Relaxed structures from a DFT study of CH3CH adsorbed on Si-terminated CoSi2(111)

They can include metastable forms and reference structures, such as a clean host or a free molecule. Learned potentials proposed many of the starting structures, and made any amorphous part.

A slab (C2Co36H4Si72), relaxed in rev-vdW-DF2 with the first 54 atoms held:
114
Lattice="11.3475 0 0 -5.6737 9.8272 0 0 0 27.5" pbc="T T F"
Si 0 2.184 6
Si 3.783 2.184 6
Si 7.565 2.184 6
Si -1.891 5.46 6
Si 1.891 5.46 6
Si 5.674 5.46 6
Si -3.782 8.735 6
Si 0 8.735 6
Si 3.783 8.735 6
Co 1.891 1.092 6.772
Co 5.674 1.092 6.772
Co 9.456 1.092 6.772
Co 0 4.368 6.772
Co 3.783 4.368 6.772
Co 7.565 4.368 6.772
Co -1.891 7.643 6.772
Co 1.891 7.643 6.772
Co 5.674 7.643 6.772
Si 0 0 7.544
Si 3.783 0 7.544
Si 7.565 0 7.544
Si -1.891 3.276 7.544
Si 1.891 3.276 7.544
Si 5.674 3.276 7.544
Si -3.783 6.552 7.544
Si 0 6.552 7.544
Si 3.783 6.552 7.544
Si 1.891 1.092 9.088
Si 5.674 1.092 9.088
Si 9.456 1.092 9.088
Si 0 4.368 9.088
Si 3.783 4.368 9.088
Si 7.565 4.368 9.088
Si -1.891 7.643 9.088
Si 1.891 7.643 9.088
Si 5.674 7.643 9.088
Co 0 0 9.861
Co 3.783 0 9.861
Co 7.565 0 9.861
Co -1.891 3.276 9.861
Co 1.891 3.276 9.861
Co 5.674 3.276 9.861
Co -3.783 6.552 9.861
Co 0 6.552 9.861
Co 3.783 6.552 9.861
Si 0 2.184 10.633
Si 3.783 2.184 10.633
Si 7.565 2.184 10.633
Si -1.891 5.46 10.633
Si 1.891 5.46 10.633
Si 5.674 5.46 10.633
Si -3.782 8.735 10.633
Si 0 8.735 10.633
Si 3.783 8.735 10.633
Si -1.87 3.254 12.196
Si 1.929 3.251 12.191
Si 5.705 3.252 12.195
Si -3.754 6.535 12.189
Si 0.029 6.544 12.194
Si 3.81 6.535 12.188
Si -5.644 9.811 12.19
Si -1.856 9.81 12.193
Si 1.917 9.814 12.177
Co 0.032 2.169 12.931
Co 3.815 2.161 12.941
Co -1.867 5.447 12.939
Co 1.918 5.436 12.929
Co 5.699 5.444 12.934
Co -3.753 8.721 12.937
Co 3.808 8.723 12.937
Co 7.585 2.16 12.961
Co 0.029 8.732 12.956
Si 1.916 1.078 13.715
Si 9.48 1.078 13.702
Si 3.806 4.349 13.706
Si 0.019 4.354 13.704
Si 7.585 4.351 13.707
Si -1.866 7.634 13.713
Si 1.915 7.628 13.684
Si 5.7 7.63 13.699
Si 5.693 1.082 13.768
Si 0.015 2.169 15.243
Si 1.91 5.442 15.238
Si 5.69 5.455 15.244
Si -3.769 8.725 15.247
Si 3.831 8.709 15.24
Si 7.565 2.144 15.284
Si 3.81 2.161 15.256
Si -1.874 5.454 15.256
Si 0.038 8.75 15.269
Co 1.905 1.091 16.023
Co 9.468 1.072 15.998
Co 0.018 4.353 16.006
Co 3.788 4.35 16.009
Co 7.582 4.353 16.007
Co -1.865 7.647 16.019
Co 1.919 7.632 15.969
Co 5.702 7.629 16.007
Co 5.653 1.095 16.163
Si -1.871 3.267 16.664
Si 1.889 3.276 16.696
Si 5.671 3.321 16.657
Si -3.761 6.54 16.693
Si 0.019 6.534 16.652
Si 3.796 6.536 16.671
Si -5.662 9.823 16.682
Si -1.93 9.81 16.696
Si 1.974 9.778 16.766
C 6.384 0.431 18.031
H 0.175 9.359 18.376
H 7.279 2.244 18.855
C 6.63 1.408 19.157
H 5.682 1.833 19.529
H 7.113 0.9 20.01

A slab (C2Co36H4Si72), relaxed in rev-vdW-DF2 with the first 54 atoms held:
114
Lattice="11.3475 0 0 -5.6737 9.8272 0 0 0 27.5" pbc="T T F"
Si 0 2.184 6
Si 3.783 2.184 6
Si 7.565 2.184 6
Si -1.891 5.46 6
Si 1.891 5.46 6
Si 5.674 5.46 6
Si -3.782 8.735 6
Si 0 8.735 6
Si 3.783 8.735 6
Co 1.891 1.092 6.772
Co 5.674 1.092 6.772
Co 9.456 1.092 6.772
Co 0 4.368 6.772
Co 3.783 4.368 6.772
Co 7.565 4.368 6.772
Co -1.891 7.643 6.772
Co 1.891 7.643 6.772
Co 5.674 7.643 6.772
Si 0 0 7.544
Si 3.783 0 7.544
Si 7.565 0 7.544
Si -1.891 3.276 7.544
Si 1.891 3.276 7.544
Si 5.674 3.276 7.544
Si -3.783 6.552 7.544
Si 0 6.552 7.544
Si 3.783 6.552 7.544
Si 1.891 1.092 9.088
Si 5.674 1.092 9.088
Si 9.456 1.092 9.088
Si 0 4.368 9.088
Si 3.783 4.368 9.088
Si 7.565 4.368 9.088
Si -1.891 7.643 9.088
Si 1.891 7.643 9.088
Si 5.674 7.643 9.088
Co 0 0 9.861
Co 3.783 0 9.861
Co 7.565 0 9.861
Co -1.891 3.276 9.861
Co 1.891 3.276 9.861
Co 5.674 3.276 9.861
Co -3.783 6.552 9.861
Co 0 6.552 9.861
Co 3.783 6.552 9.861
Si 0 2.184 10.633
Si 3.783 2.184 10.633
Si 7.565 2.184 10.633
Si -1.891 5.46 10.633
Si 1.891 5.46 10.633
Si 5.674 5.46 10.633
Si -3.782 8.735 10.633
Si 0 8.735 10.633
Si 3.783 8.735 10.633
Si -1.859 3.252 12.195
Si 1.913 3.254 12.196
Si 5.712 3.251 12.191
Si -3.755 6.535 12.188
Si 0.03 6.535 12.189
Si 3.812 6.544 12.194
Si -5.648 9.814 12.177
Si -1.861 9.812 12.19
Si 1.927 9.81 12.193
Co 3.815 2.169 12.931
Co 7.598 2.161 12.94
Co -1.866 5.444 12.934
Co 1.916 5.447 12.939
Co 5.701 5.436 12.929
Co -3.756 8.723 12.937
Co 0.03 8.721 12.937
Co 0.021 2.16 12.961
Co 3.812 8.732 12.956
Si 1.916 1.078 13.702
Si 5.699 1.079 13.715
Si 7.589 4.349 13.706
Si 0.021 4.351 13.707
Si 3.802 4.354 13.704
Si -1.864 7.63 13.699
Si 1.917 7.634 13.714
Si 5.698 7.628 13.685
Si 9.477 1.082 13.768
Si 3.799 2.168 15.243
Si 5.693 5.442 15.238
Si -1.875 5.454 15.244
Si -3.733 8.709 15.24
Si 0.014 8.725 15.247
Si 0.001 2.143 15.284
Si 7.594 2.16 15.256
Si 1.909 5.454 15.257
Si 3.821 8.749 15.269
Co 1.904 1.071 15.998
Co 5.688 1.09 16.024
Co 7.571 4.35 16.009
Co 0.017 4.352 16.007
Co 3.801 4.353 16.007
Co -1.862 7.629 16.007
Co 1.918 7.646 16.019
Co 5.703 7.632 15.969
Co 9.437 1.095 16.162
Si -1.893 3.321 16.658
Si 1.912 3.267 16.663
Si 5.672 3.275 16.696
Si -3.768 6.536 16.671
Si 0.022 6.539 16.693
Si 3.802 6.534 16.652
Si -1.879 9.823 16.682
Si 1.854 9.81 16.696
Si -5.59 9.777 16.766
C 10.17 0.436 18.032
H 3.958 9.368 18.383
H -0.277 2.25 18.851
C 10.419 1.416 19.155
H 9.473 1.844 19.527
H -0.445 0.906 20.008
